Relaxed structures: Ag2CdSiSe4

In Ag2CdSiSe4, every Ag atom was replaced by Na, K or Au. Each began in the structure of Ag2CdSiSe4, and the atoms and the lattice relaxed within its symmetry.

Ag2CdSiSe4 (I-42m), relaxed in PBEsol (VASP):
{"group": "I-42m", "cell": {"a": 5.812, "c": 11.847}, "sites": [["Ag", "4d", 0, 0.5, 0.25], ["Cd", "2a", 0, 0, 0], ["Se", "8i", 0.2229, 0.2229, 0.6178], ["Si", "2b", 0, 0, 0.5]]}

Ag2CdSiSe4 (I-42m), relaxed in WC (GPAW):
{"group": "I-42m", "cell": {"a": 5.804, "c": 11.884}, "sites": [["Ag", "4d", 0, 0.5, 0.25], ["Cd", "2a", 0, 0, 0], ["Se", "8i", 0.2235, 0.2235, 0.6174], ["Si", "2b", 0, 0, 0.5]]}

Ag2CdSiSe4 (I-42m), relaxed in MS0 (VASP):
{"group": "I-42m", "cell": {"a": 5.847, "c": 11.998}, "sites": [["Ag", "4d", 0, 0.5, 0.25], ["Cd", "2a", 0, 0, 0], ["Se", "8i", 0.2209, 0.2209, 0.6162], ["Si", "2b", 0, 0, 0.5]]}

Ag2CdSiSe4 (I-42m), relaxed in PBE0 (VASP):
{"group": "I-42m", "cell": {"a": 5.833, "c": 12.153}, "sites": [["Ag", "4d", 0, 0.5, 0.25], ["Cd", "2a", 0, 0, 0], ["Se", "8i", 0.2205, 0.2205, 0.614], ["Si", "2b", 0, 0, 0.5]]}

Na2CdSiSe4 (I-42m), relaxed in WC (GPAW):
{"group": "I-42m", "cell": {"a": 5.725, "c": 13.539}, "sites": [["Cd", "2a", 0, 0, 0], ["Na", "4d", 0, 0.5, 0.25], ["Se", "8i", 0.2216, 0.2216, 0.6046], ["Si", "2b", 0, 0, 0.5]]}

Na2CdSiSe4 (I-42m), relaxed in r2SCAN (VASP):
{"group": "I-42m", "cell": {"a": 5.783, "c": 13.364}, "sites": [["Cd", "2a", 0, 0, 0], ["Na", "4d", 0, 0.5, 0.25], ["Se", "8i", 0.2192, 0.2192, 0.6054], ["Si", "2b", 0, 0, 0.5]]}

Na2CdSiSe4 (I-42m), relaxed in MS0 (VASP):
{"group": "I-42m", "cell": {"a": 5.795, "c": 13.296}, "sites": [["Cd", "2a", 0, 0, 0], ["Na", "4d", 0, 0.5, 0.25], ["Se", "8i", 0.2192, 0.2192, 0.6057], ["Si", "2b", 0, 0, 0.5]]}

Na2CdSiSe4 (I-42m), relaxed in PBE0 (VASP):
{"group": "I-42m", "cell": {"a": 5.783, "c": 13.43}, "sites": [["Cd", "2a", 0, 0, 0], ["Na", "4d", 0, 0.5, 0.25], ["Se", "8i", 0.219, 0.219, 0.6045], ["Si", "2b", 0, 0, 0.5]]}

K2CdSiSe4 (I-42m), unstable to distortion according to a learned potential, relaxed in WC (GPAW):
{"group": "I-42m", "cell": {"a": 5.774, "c": 15.104}, "sites": [["Cd", "2a", 0, 0, 0], ["K", "4d", 0, 0.5, 0.25], ["Se", "8i", 0.2206, 0.2206, 0.5932], ["Si", "2b", 0, 0, 0.5]]}

K2CdSiSe4 (I-42m), unstable to distortion according to a learned potential, relaxed in MS0 (VASP):
{"group": "I-42m", "cell": {"a": 5.859, "c": 15.193}, "sites": [["Cd", "2a", 0, 0, 0], ["K", "4d", 0, 0.5, 0.25], ["Se", "8i", 0.218, 0.218, 0.5921], ["Si", "2b", 0, 0, 0.5]]}

K2CdSiSe4 (I-42m), unstable to distortion according to a learned potential, relaxed in PBE0 (VASP):
{"group": "I-42m", "cell": {"a": 5.842, "c": 15.142}, "sites": [["Cd", "2a", 0, 0, 0], ["K", "4d", 0, 0.5, 0.25], ["Se", "8i", 0.2179, 0.2179, 0.5921], ["Si", "2b", 0, 0, 0.5]]}

K2CdSiSe4 (I-42m), unstable to distortion according to a learned potential, relaxed in HSE06 (VASP):
{"group": "I-42m", "cell": {"a": 5.849, "c": 15.145}, "sites": [["Cd", "2a", 0, 0, 0], ["K", "4d", 0, 0.5, 0.25], ["Se", "8i", 0.2178, 0.2178, 0.5921], ["Si", "2b", 0, 0, 0.5]]}

Au2CdSiSe4 (I-42m), unstable to distortion according to a learned potential, relaxed in WC (GPAW):
{"group": "I-42m", "cell": {"a": 5.864, "c": 11.618}, "sites": [["Au", "4d", 0, 0.5, 0.25], ["Cd", "2a", 0, 0, 0], ["Se", "8i", 0.2246, 0.2246, 0.6192], ["Si", "2b", 0, 0, 0.5]]}

Au2CdSiSe4 (I-42m), unstable to distortion according to a learned potential, relaxed in MS0 (VASP):
{"group": "I-42m", "cell": {"a": 5.898, "c": 11.461}, "sites": [["Au", "4d", 0, 0.5, 0.25], ["Cd", "2a", 0, 0, 0], ["Se", "8i", 0.2222, 0.2222, 0.6211], ["Si", "2b", 0, 0, 0.5]]}

Au2CdSiSe4 (I-42m), unstable to distortion according to a learned potential, relaxed in PBE0 (VASP):
{"group": "I-42m", "cell": {"a": 5.875, "c": 11.723}, "sites": [["Au", "4d", 0, 0.5, 0.25], ["Cd", "2a", 0, 0, 0], ["Se", "8i", 0.2214, 0.2214, 0.617], ["Si", "2b", 0, 0, 0.5]]}

Au2CdSiSe4 (I-42m), unstable to distortion according to a learned potential, relaxed in HSE06 (VASP):
{"group": "I-42m", "cell": {"a": 5.879, "c": 11.722}, "sites": [["Au", "4d", 0, 0.5, 0.25], ["Cd", "2a", 0, 0, 0], ["Se", "8i", 0.2213, 0.2213, 0.6172], ["Si", "2b", 0, 0, 0.5]]}

Au2CdSiSe4 (I-42m), held on the lattice of Ag2CdSiSe4, relaxed in PBEsol (VASP):
{"group": "I-42m", "cell": {"a": 5.812, "c": 11.847}, "sites": [["Au", "4d", 0, 0.5, 0.25], ["Cd", "2a", 0, 0, 0], ["Se", "8i", 0.2242, 0.2242, 0.6198], ["Si", "2b", 0, 0, 0.5]]}

Au2CdSiSe4 (I-42m), held on the lattice of Ag2CdSiSe4, relaxed in WC (GPAW):
{"group": "I-42m", "cell": {"a": 5.804, "c": 11.884}, "sites": [["Au", "4d", 0, 0.5, 0.25], ["Cd", "2a", 0, 0, 0], ["Se", "8i", 0.2248, 0.2248, 0.6188], ["Si", "2b", 0, 0, 0.5]]}

Au2CdSiSe4 (I-42m), held on the lattice of Ag2CdSiSe4, relaxed in r2SCAN (VASP):
{"group": "I-42m", "cell": {"a": 5.837, "c": 12.074}, "sites": [["Au", "4d", 0, 0.5, 0.25], ["Cd", "2a", 0, 0, 0], ["Se", "8i", 0.2221, 0.2221, 0.6174], ["Si", "2b", 0, 0, 0.5]]}

Au2CdSiSe4 (I-42m), held on the lattice of Ag2CdSiSe4, relaxed in MS0 (VASP):
{"group": "I-42m", "cell": {"a": 5.847, "c": 11.998}, "sites": [["Au", "4d", 0, 0.5, 0.25], ["Cd", "2a", 0, 0, 0], ["Se", "8i", 0.2221, 0.2221, 0.6201], ["Si", "2b", 0, 0, 0.5]]}

Au2CdSiSe4 (I-42m), held on the lattice of Ag2CdSiSe4, relaxed in PBE0 (VASP):
{"group": "I-42m", "cell": {"a": 5.833, "c": 12.153}, "sites": [["Au", "4d", 0, 0.5, 0.25], ["Cd", "2a", 0, 0, 0], ["Se", "8i", 0.2213, 0.2213, 0.616], ["Si", "2b", 0, 0, 0.5]]}

Au2CdSiSe4 (I-42m), held on the lattice of Ag2CdSiSe4, relaxed in HSE06 (VASP):
{"group": "I-42m", "cell": {"a": 5.837, "c": 12.161}, "sites": [["Au", "4d", 0, 0.5, 0.25], ["Cd", "2a", 0, 0, 0], ["Se", "8i", 0.2212, 0.2212, 0.6162], ["Si", "2b", 0, 0, 0.5]]}
